Relaxed structures from a DFT study of interstitial O in amorphous In-Ga oxide (In:Ga = 1:5)

They can include metastable forms and reference structures, such as a clean host or a free molecule. Learned potentials proposed many of the starting structures, and made any amorphous part.

A periodic cell (Ga60In12O109), relaxed in r2SCAN:
181
Lattice="12.9808 0 0 0 12.9808 0 0 0 12.9808" pbc="T T T"
O 12.8 11.83 0.037
O 6.367 9.866 0.086
Ga 1.019 10.416 0.053
O 10.517 8.327 0.48
O 8.38 0.71 0.618
O 4.517 2.129 0.741
Ga 0.659 7.337 0.662
O 2.483 7.352 0.802
O 0.304 1.721 0.92
O 2.052 3.653 0.859
O 12.258 4.278 0.889
Ga 5.884 6.227 0.998
O 9.111 10.848 0.963
O 7.678 3.812 1.067
Ga 12.625 0.072 1.39
Ga 3.864 3.731 1.43
O 5.156 7.891 1.453
In 10.766 2.786 1.611
In 10.663 6.53 1.629
Ga 5.042 0.388 1.7
O 10.879 0.6 1.705
Ga 7.651 2.045 1.652
Ga 9.371 12.519 1.735
Ga 10.104 9.532 1.804
O 1.475 10.335 1.777
O 7.494 6.275 1.948
Ga 5.788 9.761 1.852
O 4.748 5.249 2.141
O 12.708 6.875 2.134
Ga 0.63 3.411 2.191
Ga 3.461 8.035 2.239
O 5.93 11.719 2.206
O 10.074 4.771 2.497
O 4.006 9.833 2.459
O 3.42 12.922 2.564
O 6.314 1.378 2.696
Ga 2.792 11.171 2.829
Ga 8.098 4.662 2.853
O 11.03 10.686 2.859
O 8.945 2.511 2.953
O 9.819 8.038 3.01
O 0.35 12.547 2.97
O 11.973 2.884 3.295
O 3.615 3.17 3.263
O 7.048 9.598 3.264
O 8.639 12.223 3.437
O 1.007 4.849 3.471
O 1.345 2.177 3.599
In 7.695 7.596 3.61
In 0.005 10.467 3.567
O 2.55 7.475 3.73
Ga 6.969 11.488 3.697
Ga 2.994 1.353 3.77
O 6.524 3.953 3.798
Ga 0.78 6.844 3.804
Ga 5.154 5.213 3.955
O 12.697 8.433 4.23
In 11.249 4.542 4.339
O 8.453 5.739 4.32
O 1.948 10.496 4.328
In 12.655 0.996 4.351
Ga 6.217 2.263 4.445
O 5.792 6.894 4.429
Ga 2.359 3.992 4.477
Ga 10.936 8.1 4.605
Ga 9.313 1.951 4.691
In 10.13 11.601 4.843
O 10.618 0.735 4.865
O 4.642 1.413 4.885
O 2.636 0.016 5.131
O 3.719 5.182 5.141
O 10.974 6.382 5.313
O 12.202 11.606 5.254
O 6.199 12.034 5.318
O 7.677 1.574 5.402
O 10.083 9.484 5.404
O 9.74 3.606 5.546
O 1.034 6.28 5.64
Ga 4.436 12.597 5.645
In 2.998 7.087 5.934
O 8.008 7.788 5.867
O 2.372 2.9 6.048
Ga 2.237 10.417 6.116
O 12.254 3.942 6.22
Ga 6.234 7.242 6.209
O 0.255 1.108 6.349
In 8.94 5.799 6.284
O 4 10.842 6.302
O 5.883 3.059 6.468
O 8.759 11.372 6.503
Ga 8.601 9.44 6.568
Ga 4.098 2.572 6.682
O 1.765 8.736 6.691
Ga 1.973 0.471 6.837
O 4.715 8.059 6.762
Ga 12.965 5.53 6.914
Ga 12.6 11.691 7.008
O 6.867 5.758 7.128
O 6.806 9.786 7.122
Ga 6.999 11.717 7.071
Ga 7.496 1.994 7.243
O 1.436 11.691 7.246
O 3.986 0.692 7.274
Ga 0.566 2.707 7.331
Ga 10.594 3.404 7.255
O 9.418 1.936 7.59
Ga 4.942 9.775 7.579
O 12.285 9.876 7.597
Ga 0.323 8.379 7.795
O 10.087 5.095 7.944
O 6.892 0.42 8
Ga 5.897 4.431 7.976
O 12.231 6.83 7.99
O 4.095 3.815 8.141
O 0.977 4.39 8.087
O 2.819 6.518 8.103
O 9.376 8.865 8.2
O 11.357 12.346 8.185
O 1.737 1.573 8.419
O 11.895 2.521 8.373
O 5.523 11.387 8.442
O 7.166 3.217 8.648
Ga 10.383 0.825 8.714
Ga 2.635 4.794 8.725
In 10.725 10.367 8.818
Ga 4.49 12.823 8.841
O 3.576 9.443 8.922
Ga 10.899 6.158 9.371
Ga 2.863 7.808 9.379
O 8.933 12.655 9.404
O 1.042 8.329 9.532
Ga 8.305 8.45 9.597
O 9.05 11.233 9.644
O 2.892 12.292 9.633
O 5.746 5.284 9.748
Ga 7.105 0.126 9.935
O 6.594 7.963 9.917
Ga 1.708 0.688 10.041
O 9.02 6.716 10.084
Ga 11.885 2.891 10.199
O 5.286 0.614 10.274
O 10.488 1.733 10.348
Ga 3.023 10.582 10.301
Ga 7.044 3.06 10.457
O 11.509 4.749 10.516
O 0.008 0.462 10.562
O 2.809 4.859 10.557
Ga 7.183 6.165 10.582
O 11.444 7.591 10.598
O 11.788 10.422 10.631
Ga 12.867 8.884 10.874
O 7.821 1.515 10.986
Ga 4.571 4.592 11.012
O 3.536 7.502 11.079
O 5.363 2.979 11.226
O 7.901 4.496 11.172
O 8.963 9.045 11.227
O 7.126 11.774 11.222
O 1.519 10.393 11.285
O 0.324 3.169 11.36
O 4.45 10.295 11.39
Ga 12.03 12.139 11.35
O 2.639 1.483 11.512
In 5.416 8.434 11.688
Ga 9.993 7.59 11.796
Ga 9.436 1.257 11.893
Ga 4.52 1.43 11.908
In 8.903 10.973 11.881
O 10.295 12.564 11.922
Ga 12.587 4.74 12.109
O 0.821 6.13 12.209
Ga 2.729 6.189 12.171
Ga 5.678 11.368 12.218
O 6.456 6.687 12.252
Ga 1.444 2.365 12.612
O 9.95 2.886 12.69
Ga 8.86 4.396 12.698
O 4.202 5.166 12.739
O 9.888 5.919 12.73
O 0.103 8.814 12.725
O 4.877 12.825 12.897

A periodic cell (Ga60In12O109), relaxed in HSE06:
181
Lattice="12.9808 0 0 0 12.9808 0 0 0 12.9808" pbc="T T T"
Ga 1.013 10.418 0.047
O 12.793 11.827 0.035
O 6.312 9.845 0.094
O 10.527 8.325 0.492
O 8.384 0.718 0.628
O 4.526 2.117 0.729
Ga 0.666 7.335 0.658
O 2.488 7.366 0.795
O 0.294 1.696 0.916
O 2.047 3.614 0.862
O 12.269 4.248 0.889
Ga 5.928 6.266 1.044
O 9.12 10.849 0.958
O 7.705 3.819 1.093
Ga 12.613 0.06 1.395
Ga 3.869 3.729 1.392
O 5.168 7.887 1.543
In 10.782 2.779 1.62
In 10.656 6.542 1.645
Ga 5.046 0.387 1.7
O 10.872 0.598 1.702
Ga 7.669 2.052 1.667
Ga 9.365 12.519 1.739
Ga 10.107 9.535 1.805
O 1.455 10.372 1.772
Ga 5.774 9.761 1.872
O 7.537 6.293 1.965
O 4.801 5.22 2.108
O 12.707 6.859 2.117
Ga 0.641 3.418 2.197
Ga 3.448 8.052 2.241
O 5.929 11.717 2.219
O 3.979 9.851 2.432
O 10.086 4.778 2.501
O 3.425 12.932 2.569
O 6.322 1.383 2.689
Ga 2.777 11.189 2.82
Ga 8.113 4.667 2.867
O 11.028 10.68 2.863
O 8.965 2.51 2.965
O 9.815 8.045 3.011
O 0.312 12.556 2.989
O 3.621 3.179 3.242
O 11.973 2.905 3.307
O 7.038 9.595 3.277
O 8.64 12.202 3.437
O 1.037 4.857 3.459
O 1.347 2.177 3.582
In 7.706 7.601 3.63
In 12.975 10.477 3.574
O 2.536 7.494 3.725
Ga 6.968 11.481 3.705
Ga 3.001 1.371 3.767
O 6.541 3.951 3.811
Ga 0.775 6.844 3.792
Ga 5.163 5.206 3.933
O 12.682 8.434 4.197
In 12.65 1.028 4.341
O 8.474 5.741 4.333
O 1.934 10.521 4.319
Ga 6.233 2.256 4.441
In 11.208 4.541 4.351
O 5.823 6.871 4.424
Ga 2.383 4.005 4.459
Ga 10.932 8.104 4.606
Ga 9.318 1.942 4.701
In 10.124 11.594 4.846
O 10.622 0.725 4.853
O 4.653 1.424 4.883
O 2.648 0.036 5.129
O 3.723 5.212 5.107
O 10.971 6.385 5.309
O 12.178 11.574 5.27
O 6.19 12.036 5.318
O 7.684 1.57 5.408
O 10.067 9.474 5.409
O 9.731 3.596 5.558
O 1.024 6.299 5.628
Ga 4.434 12.609 5.648
In 2.983 7.1 5.917
O 8.002 7.781 5.885
O 2.403 2.906 6.017
Ga 2.226 10.43 6.102
O 12.231 3.958 6.222
Ga 6.226 7.226 6.205
O 0.259 1.144 6.323
In 8.931 5.808 6.295
O 3.986 10.847 6.283
O 5.903 3.045 6.486
O 8.745 11.364 6.491
Ga 8.592 9.438 6.579
Ga 4.114 2.571 6.669
O 4.708 8.06 6.728
O 1.75 8.751 6.679
Ga 1.962 0.487 6.818
Ga 12.959 5.537 6.894
Ga 12.586 11.668 7.014
O 6.864 5.753 7.132
O 6.795 9.786 7.113
Ga 6.99 11.714 7.064
O 1.42 11.708 7.219
O 3.99 0.7 7.272
Ga 7.496 1.986 7.253
Ga 0.552 2.715 7.331
Ga 10.586 3.415 7.265
Ga 4.929 9.777 7.549
O 9.422 1.94 7.602
O 12.278 9.87 7.624
Ga 0.326 8.378 7.797
O 10.081 5.109 7.946
O 6.909 0.408 8.014
O 0.994 4.397 8.041
Ga 5.912 4.421 7.984
O 12.242 6.825 7.993
O 4.105 3.834 8.112
O 2.816 6.538 8.081
O 9.359 8.89 8.223
O 11.345 12.345 8.18
O 1.726 1.572 8.404
O 11.895 2.546 8.379
O 5.509 11.39 8.406
Ga 10.374 0.822 8.723
O 7.172 3.21 8.664
Ga 2.645 4.81 8.683
In 10.722 10.371 8.83
Ga 4.494 12.824 8.833
O 3.575 9.44 8.91
Ga 10.91 6.154 9.382
Ga 2.861 7.81 9.371
O 8.938 12.648 9.421
O 1.043 8.33 9.53
Ga 8.322 8.432 9.626
O 2.892 12.293 9.615
O 9.07 11.259 9.661
O 5.754 5.263 9.768
Ga 7.11 0.125 9.952
Ga 1.709 0.686 10.027
O 6.613 7.947 9.95
O 9.022 6.706 10.114
Ga 11.882 2.895 10.202
O 5.288 0.582 10.281
Ga 3.026 10.586 10.285
O 10.498 1.728 10.353
O 0.016 0.438 10.549
Ga 7.037 3.065 10.471
O 11.521 4.749 10.528
O 2.805 4.88 10.506
Ga 7.17 6.157 10.618
O 11.446 7.59 10.6
O 11.799 10.423 10.626
Ga 12.87 8.886 10.87
O 7.827 1.521 10.988
Ga 4.543 4.564 10.999
O 3.533 7.502 11.071
O 5.342 2.955 11.199
O 7.882 4.494 11.214
O 8.981 9.048 11.243
O 7.139 11.771 11.243
O 4.475 10.3 11.34
O 1.541 10.39 11.291
O 0.322 3.153 11.362
Ga 12.03 12.139 11.352
O 2.631 1.468 11.51
In 5.403 8.438 11.666
Ga 10.008 7.588 11.809
Ga 9.438 1.258 11.9
Ga 4.511 1.411 11.909
In 8.916 10.976 11.883
O 10.296 12.565 11.92
Ga 12.607 4.721 12.119
O 0.827 6.117 12.22
Ga 2.726 6.187 12.157
Ga 5.676 11.36 12.216
O 6.396 6.684 12.273
Ga 1.432 2.337 12.618
O 9.951 2.88 12.708
Ga 8.875 4.395 12.717
O 4.13 5.103 12.721
O 0.117 8.808 12.714
O 9.888 5.925 12.752
O 4.876 12.81 12.901

A periodic cell (Ga60In12O109, charge -1, net moment 1 μB), relaxed in r2SCAN:
181
Lattice="12.9808 0 0 0 12.9808 0 0 0 12.9808" pbc="T T T"
Ga 0.985 10.382 0.035
O 6.413 9.892 0.065
O 12.742 11.779 0.082
Ga 0.566 7.267 0.533
O 8.391 0.789 0.629
O 10.449 8.54 0.557
O 4.606 2.125 0.735
O 2.135 3.648 0.837
O 2.422 7.397 0.758
O 0.482 1.632 0.901
O 12.38 4.101 0.921
Ga 5.833 6.213 0.952
O 7.582 3.841 1.078
O 9.034 10.965 1.079
O 5.11 7.914 1.329
Ga 12.665 0.08 1.391
Ga 3.9 3.697 1.461
In 10.786 2.857 1.622
In 10.657 6.657 1.639
Ga 5.064 0.392 1.691
O 10.919 0.673 1.688
Ga 7.614 2.087 1.674
Ga 5.795 9.783 1.814
O 1.471 10.337 1.757
Ga 9.386 12.639 1.792
Ga 10.015 9.638 1.92
O 7.393 6.289 1.992
O 12.747 6.911 2.133
Ga 0.694 3.381 2.167
O 4.707 5.267 2.151
Ga 3.419 8.069 2.165
O 5.939 11.73 2.19
O 10.087 4.844 2.447
O 4.015 9.848 2.422
O 3.437 12.927 2.56
O 6.321 1.374 2.733
Ga 8.092 4.694 2.844
Ga 2.793 11.177 2.799
O 8.941 2.574 2.941
O 11.001 10.767 2.937
O 0.337 12.546 2.993
O 9.789 8.095 3.065
O 7.066 9.621 3.229
O 11.96 2.879 3.34
O 3.636 3.155 3.278
O 1.054 4.845 3.44
O 8.638 12.303 3.478
O 1.354 2.166 3.577
In 7.688 7.616 3.625
In 0.004 10.485 3.579
Ga 0.809 6.867 3.748
O 2.571 7.517 3.703
Ga 6.982 11.521 3.671
Ga 2.998 1.354 3.777
O 6.517 3.978 3.8
Ga 5.171 5.267 3.95
O 12.694 8.464 4.228
In 11.285 4.573 4.319
O 8.46 5.758 4.307
O 1.963 10.514 4.309
In 12.663 1.024 4.36
O 5.801 6.948 4.445
Ga 6.213 2.292 4.473
Ga 2.392 4.029 4.473
Ga 10.946 8.118 4.636
Ga 9.337 1.983 4.669
O 10.626 0.751 4.857
O 4.641 1.416 4.892
In 10.157 11.632 4.868
O 3.738 5.227 5.134
O 2.634 0.027 5.153
O 10.976 6.394 5.293
O 12.229 11.601 5.3
O 6.197 12.082 5.279
O 7.705 1.602 5.39
O 10.098 9.497 5.446
O 9.77 3.619 5.538
O 1.052 6.298 5.588
Ga 4.433 12.612 5.651
In 2.979 7.129 5.927
O 8.046 7.772 5.923
O 2.401 2.928 6.028
Ga 2.225 10.444 6.102
O 12.287 3.989 6.197
Ga 6.243 7.275 6.232
O 0.291 1.17 6.332
In 8.94 5.774 6.269
O 3.992 10.854 6.283
O 5.896 3.047 6.45
O 8.779 11.404 6.497
Ga 8.593 9.465 6.559
Ga 4.108 2.568 6.679
O 1.689 8.782 6.678
O 4.701 8.063 6.779
Ga 1.96 0.474 6.854
Ga 0.024 5.568 6.894
O 6.754 9.807 6.916
Ga 7.003 11.729 6.993
O 6.855 5.747 7.09
Ga 12.593 11.641 7.064
Ga 7.536 2.003 7.227
O 4.037 0.694 7.295
Ga 0.596 2.751 7.317
Ga 10.637 3.419 7.251
O 1.437 11.693 7.268
Ga 4.938 9.795 7.547
O 9.437 1.97 7.618
Ga 0.232 8.463 7.798
O 12.14 9.939 7.759
O 10.085 5.108 7.907
O 12.228 6.861 7.936
O 7.028 0.392 7.988
Ga 5.908 4.437 7.967
O 4.116 3.826 8.123
O 1.033 4.434 8.055
O 2.818 6.556 8.102
O 11.438 12.499 8.177
O 9.223 9.204 8.309
O 1.766 1.591 8.412
O 11.949 2.604 8.356
O 5.587 11.385 8.392
O 7.165 3.206 8.624
Ga 2.677 4.828 8.728
Ga 10.249 0.792 8.79
O 3.577 9.49 8.908
In 10.483 10.731 8.882
Ga 4.592 12.839 8.863
Ga 10.884 6.197 9.33
Ga 2.848 7.857 9.366
O 9.142 12.345 9.407
O 1.039 8.412 9.496
O 2.976 12.331 9.644
O 5.77 5.32 9.712
Ga 8.339 8.468 9.692
Ga 7.349 12.95 9.85
O 6.614 8.008 9.948
Ga 1.773 0.718 10.04
O 9.008 6.725 9.988
Ga 11.905 2.961 10.159
O 5.463 0.533 10.294
Ga 3.029 10.613 10.307
O 10.557 1.74 10.38
Ga 7.093 2.965 10.419
O 11.48 4.783 10.435
O 11.381 7.775 10.384
O 2.891 4.843 10.548
Ga 7.225 6.161 10.554
O 11.688 10.559 10.621
O 0.106 0.504 10.656
Ga 12.806 9.013 10.76
O 7.931 1.429 10.9
Ga 4.647 4.595 10.998
O 7.906 4.444 11.114
O 3.552 7.532 11.054
O 7.242 11.573 11.092
O 5.416 2.959 11.191
O 9.097 9.128 11.233
O 1.49 10.488 11.258
O 0.297 3.239 11.365
O 4.456 10.306 11.397
Ga 12.058 12.218 11.389
O 2.717 1.549 11.475
In 5.43 8.428 11.714
Ga 9.488 1.321 11.925
Ga 4.59 1.417 11.882
Ga 10.213 7.691 11.869
In 8.983 10.988 12.016
O 10.312 12.611 11.997
Ga 12.508 4.823 12.138
Ga 5.75 11.375 12.126
O 0.95 6.043 12.158
Ga 2.793 6.206 12.169
O 6.503 6.673 12.229
Ga 1.463 2.419 12.555
O 0.081 8.802 12.608
O 9.915 2.993 12.706
Ga 8.739 4.431 12.713
O 4.304 5.215 12.719
O 11.483 6.353 12.663
O 9.299 6.189 12.877
O 4.989 12.828 12.869

A periodic cell (Ga60In12O109, charge -1, net moment 1 μB), relaxed in HSE06:
181
Lattice="12.9808 0 0 0 12.9808 0 0 0 12.9808" pbc="T T T"
Ga 0.984 10.391 0.031
O 6.354 9.87 0.073
O 12.746 11.787 0.074
Ga 0.595 7.285 0.542
O 8.402 0.786 0.637
O 10.468 8.516 0.557
O 4.608 2.115 0.729
O 2.139 3.623 0.838
O 2.441 7.422 0.754
O 0.478 1.615 0.895
O 12.39 4.082 0.928
Ga 5.839 6.236 0.973
O 7.61 3.83 1.099
O 9.061 10.956 1.055
Ga 12.661 0.074 1.395
O 5.12 7.904 1.428
Ga 3.903 3.683 1.453
In 10.802 2.85 1.635
In 10.672 6.65 1.641
Ga 5.065 0.388 1.694
O 10.917 0.671 1.687
Ga 7.639 2.08 1.692
Ga 5.778 9.772 1.833
O 1.453 10.373 1.754
Ga 9.391 12.626 1.789
Ga 10.027 9.626 1.905
O 7.4 6.285 2.004
O 4.737 5.234 2.134
O 12.757 6.898 2.119
Ga 0.711 3.398 2.175
Ga 3.414 8.082 2.182
O 5.936 11.724 2.199
O 10.09 4.847 2.447
O 3.991 9.865 2.41
O 3.44 12.935 2.57
O 6.327 1.375 2.727
Ga 8.094 4.698 2.85
Ga 2.78 11.192 2.796
O 10.999 10.748 2.935
O 8.961 2.565 2.956
O 0.299 12.554 3.01
O 9.786 8.089 3.051
O 7.055 9.612 3.238
O 3.638 3.15 3.272
O 11.955 2.907 3.36
O 1.096 4.854 3.428
O 8.639 12.272 3.468
O 1.349 2.162 3.556
In 7.692 7.61 3.624
In 12.974 10.492 3.588
Ga 0.806 6.865 3.743
O 2.558 7.532 3.708
Ga 6.979 11.508 3.675
Ga 2.997 1.365 3.783
O 6.528 3.973 3.815
Ga 5.184 5.263 3.937
O 12.678 8.463 4.196
In 12.652 1.055 4.348
In 11.223 4.572 4.335
O 8.477 5.756 4.315
O 1.946 10.538 4.306
O 5.826 6.93 4.444
Ga 6.226 2.282 4.473
Ga 2.42 4.043 4.465
Ga 10.938 8.12 4.623
Ga 9.339 1.971 4.683
O 10.626 0.737 4.844
O 4.653 1.42 4.893
In 10.15 11.62 4.864
O 3.746 5.252 5.112
O 2.646 0.043 5.157
O 10.969 6.399 5.287
O 12.203 11.566 5.311
O 6.191 12.073 5.281
O 7.709 1.594 5.399
O 10.08 9.485 5.438
O 9.753 3.607 5.558
O 1.045 6.312 5.581
Ga 4.435 12.623 5.659
In 2.967 7.138 5.918
O 8.038 7.769 5.933
O 2.43 2.928 6
Ga 2.215 10.455 6.094
O 12.26 4.005 6.202
Ga 6.236 7.268 6.228
O 0.292 1.199 6.307
In 8.926 5.788 6.277
O 3.98 10.861 6.272
O 5.913 3.034 6.467
O 8.771 11.393 6.484
Ga 8.588 9.46 6.566
Ga 4.122 2.566 6.673
O 4.694 8.069 6.749
O 1.676 8.794 6.671
Ga 1.948 0.488 6.838
Ga 0.02 5.572 6.878
O 6.752 9.803 6.927
Ga 7.002 11.724 6.991
O 6.85 5.747 7.093
Ga 12.578 11.626 7.065
Ga 7.534 1.995 7.239
O 1.419 11.709 7.245
O 4.045 0.703 7.297
Ga 0.582 2.758 7.316
Ga 10.626 3.432 7.266
Ga 4.929 9.801 7.525
O 9.438 1.973 7.635
Ga 0.232 8.464 7.8
O 12.136 9.934 7.774
O 10.074 5.127 7.907
O 12.24 6.857 7.939
O 7.047 0.379 8.001
O 1.053 4.438 8.013
Ga 5.921 4.432 7.976
O 4.125 3.846 8.1
O 2.817 6.573 8.089
O 11.42 12.493 8.167
O 9.217 9.218 8.322
O 1.758 1.592 8.395
O 11.95 2.628 8.36
O 5.576 11.391 8.367
O 7.167 3.199 8.639
Ga 2.687 4.842 8.701
Ga 10.238 0.785 8.799
O 3.572 9.493 8.895
In 10.487 10.73 8.888
Ga 4.598 12.841 8.859
Ga 10.9 6.193 9.337
Ga 2.842 7.866 9.357
O 9.146 12.335 9.426
O 1.036 8.419 9.496
O 2.977 12.339 9.631
O 5.784 5.307 9.729
Ga 8.361 8.459 9.706
Ga 7.351 12.952 9.868
Ga 1.777 0.723 10.027
O 9.021 6.723 10.03
O 6.639 7.996 9.959
Ga 11.907 2.961 10.163
O 5.466 0.524 10.296
Ga 3.033 10.622 10.293
O 10.563 1.739 10.379
Ga 7.084 2.97 10.432
O 11.502 4.782 10.429
O 11.388 7.769 10.393
O 2.893 4.867 10.517
O 0.114 0.491 10.633
Ga 7.223 6.16 10.587
O 11.7 10.564 10.614
Ga 12.806 9.012 10.762
O 7.938 1.439 10.903
Ga 4.633 4.589 10.994
O 3.549 7.544 11.043
O 7.251 11.589 11.127
O 5.398 2.95 11.178
O 7.887 4.443 11.152
O 9.112 9.14 11.238
O 4.485 10.317 11.342
O 1.513 10.487 11.266
O 0.293 3.231 11.375
Ga 12.068 12.221 11.385
O 2.711 1.544 11.472
In 5.428 8.44 11.67
Ga 9.494 1.323 11.928
Ga 4.583 1.409 11.885
Ga 10.211 7.682 11.867
In 9.005 11.004 11.999
O 10.323 12.617 11.988
Ga 12.521 4.816 12.15
Ga 5.747 11.37 12.138
O 0.953 6.044 12.185
Ga 2.794 6.217 12.157
O 6.465 6.695 12.243
Ga 1.457 2.403 12.561
O 0.094 8.805 12.605
O 9.925 2.983 12.723
Ga 8.753 4.416 12.731
O 4.277 5.21 12.706
O 11.442 6.31 12.659
O 9.309 6.175 12.881
O 4.982 12.821 12.873

A periodic cell (Ga60In12O109, charge -2), relaxed in r2SCAN:
181
Lattice="12.9808 0 0 0 12.9808 0 0 0 12.9808" pbc="T T T"
Ga 1.029 10.407 0.014
O 6.396 9.877 0.086
O 12.698 11.74 0.093
Ga 0.462 7.219 0.46
O 8.378 0.78 0.626
O 10.526 8.582 0.557
O 4.611 2.121 0.737
O 2.37 7.404 0.785
O 0.444 1.611 0.872
O 2.127 3.606 0.852
O 12.379 4.099 0.928
Ga 5.817 6.226 0.956
O 7.582 3.854 1.084
O 9.034 10.951 1.078
Ga 12.64 0.061 1.381
O 5.081 7.911 1.363
Ga 3.895 3.697 1.454
In 10.784 2.852 1.613
In 10.663 6.614 1.582
Ga 5.07 0.391 1.696
O 10.899 0.661 1.692
Ga 7.617 2.098 1.658
Ga 5.771 9.764 1.827
O 1.463 10.354 1.756
Ga 9.365 12.628 1.788
Ga 10.022 9.622 1.926
O 7.338 6.288 2.032
Ga 0.689 3.374 2.172
O 4.687 5.268 2.158
O 12.755 6.931 2.173
Ga 3.377 8.079 2.17
O 5.928 11.723 2.202
O 3.996 9.855 2.435
O 10.077 4.832 2.454
O 3.436 12.934 2.559
O 6.332 1.374 2.726
Ga 8.08 4.704 2.837
Ga 2.78 11.19 2.798
O 8.942 2.554 2.934
O 9.784 8.068 3.048
O 10.989 10.757 2.956
O 0.322 12.538 2.984
O 7.049 9.613 3.242
O 11.947 2.868 3.342
O 3.625 3.153 3.277
O 1.048 4.829 3.45
O 8.63 12.287 3.482
O 1.34 2.137 3.556
In 7.687 7.614 3.635
In 0 10.479 3.571
Ga 0.801 6.887 3.749
O 2.566 7.53 3.732
Ga 6.976 11.507 3.675
Ga 2.995 1.361 3.775
O 6.512 3.978 3.804
Ga 5.175 5.279 3.948
In 11.29 4.579 4.305
O 8.458 5.752 4.311
O 12.689 8.487 4.275
O 1.955 10.529 4.312
In 12.657 1.014 4.356
Ga 6.228 2.286 4.467
Ga 2.398 4.043 4.473
O 5.799 6.953 4.467
Ga 10.936 8.109 4.617
Ga 9.342 1.977 4.657
O 10.623 0.74 4.866
O 4.651 1.414 4.877
In 10.153 11.621 4.869
O 3.74 5.233 5.138
O 2.641 0.033 5.157
O 10.977 6.391 5.298
O 12.227 11.608 5.295
O 6.205 12.085 5.285
O 7.715 1.588 5.388
O 10.07 9.484 5.43
O 9.774 3.612 5.524
O 1.046 6.299 5.588
Ga 4.44 12.614 5.648
In 2.969 7.134 5.938
O 8.05 7.754 5.947
O 2.409 2.912 6.004
Ga 2.224 10.452 6.101
O 12.288 3.985 6.194
O 0.292 1.172 6.332
In 8.938 5.761 6.27
Ga 6.243 7.268 6.25
O 3.995 10.853 6.281
O 5.918 3.031 6.446
O 8.797 11.398 6.531
Ga 8.588 9.45 6.57
Ga 4.121 2.574 6.651
O 1.684 8.794 6.684
O 4.698 8.049 6.804
Ga 1.971 0.486 6.857
Ga 0.013 5.575 6.894
O 6.747 9.799 6.88
Ga 7.01 11.72 6.996
O 6.855 5.728 7.083
Ga 12.602 11.66 7.055
Ga 7.538 1.993 7.227
Ga 10.647 3.405 7.228
O 4.061 0.706 7.283
Ga 0.592 2.75 7.327
O 1.442 11.703 7.266
O 9.442 1.969 7.614
Ga 4.933 9.788 7.551
O 12.125 9.954 7.735
Ga 0.221 8.479 7.795
O 10.1 5.084 7.887
O 12.228 6.87 7.947
O 7.018 0.387 7.997
O 1.039 4.436 8.036
Ga 5.913 4.428 7.972
O 4.115 3.85 8.067
O 2.765 6.587 8.122
O 11.459 12.524 8.175
O 9.213 9.22 8.326
O 1.769 1.597 8.411
O 11.946 2.613 8.373
O 5.604 11.37 8.385
O 7.164 3.192 8.631
Ga 2.683 4.839 8.718
Ga 10.275 0.821 8.799
In 10.468 10.766 8.835
Ga 4.647 12.858 8.844
O 3.557 9.499 8.908
Ga 10.827 6.168 9.326
Ga 2.804 7.882 9.398
O 9.159 12.373 9.385
O 0.999 8.488 9.516
O 3.014 12.363 9.58
O 5.76 5.307 9.706
Ga 8.37 8.432 9.709
O 8.95 6.658 9.864
O 6.623 8.009 9.93
Ga 7.38 12.94 9.871
Ga 1.784 0.698 10.038
Ga 11.892 2.989 10.181
O 5.495 0.498 10.313
Ga 3.075 10.665 10.301
O 10.557 1.756 10.393
Ga 7.097 2.963 10.43
O 11.294 7.723 10.391
O 2.912 4.81 10.515
O 11.451 4.801 10.473
O 0.107 0.497 10.638
Ga 7.206 6.152 10.555
O 11.646 10.543 10.61
Ga 12.68 8.943 10.753
O 7.942 1.431 10.903
Ga 4.639 4.581 10.999
O 7.882 4.444 11.131
O 3.553 7.557 11.066
O 7.325 11.569 11.128
O 5.408 2.939 11.177
O 9.076 9.028 11.292
O 4.551 10.343 11.317
O 1.592 10.733 11.307
O 0.29 3.254 11.37
Ga 12.083 12.199 11.385
O 2.715 1.53 11.483
In 5.449 8.453 11.674
Ga 9.488 1.318 11.94
Ga 4.591 1.405 11.889
Ga 10.219 7.575 11.961
In 9.083 10.917 12.009
O 10.325 12.607 11.977
O 1.063 5.99 12.12
Ga 5.813 11.383 12.138
Ga 12.543 4.875 12.152
Ga 2.84 6.255 12.235
O 6.42 6.668 12.207
Ga 1.447 2.41 12.548
O 0.192 8.829 12.525
O 9.884 2.997 12.718
Ga 8.746 4.495 12.722
O 4.294 5.175 12.735
O 11.735 6.485 12.743
O 9.238 6.224 12.88
O 5.015 12.822 12.876
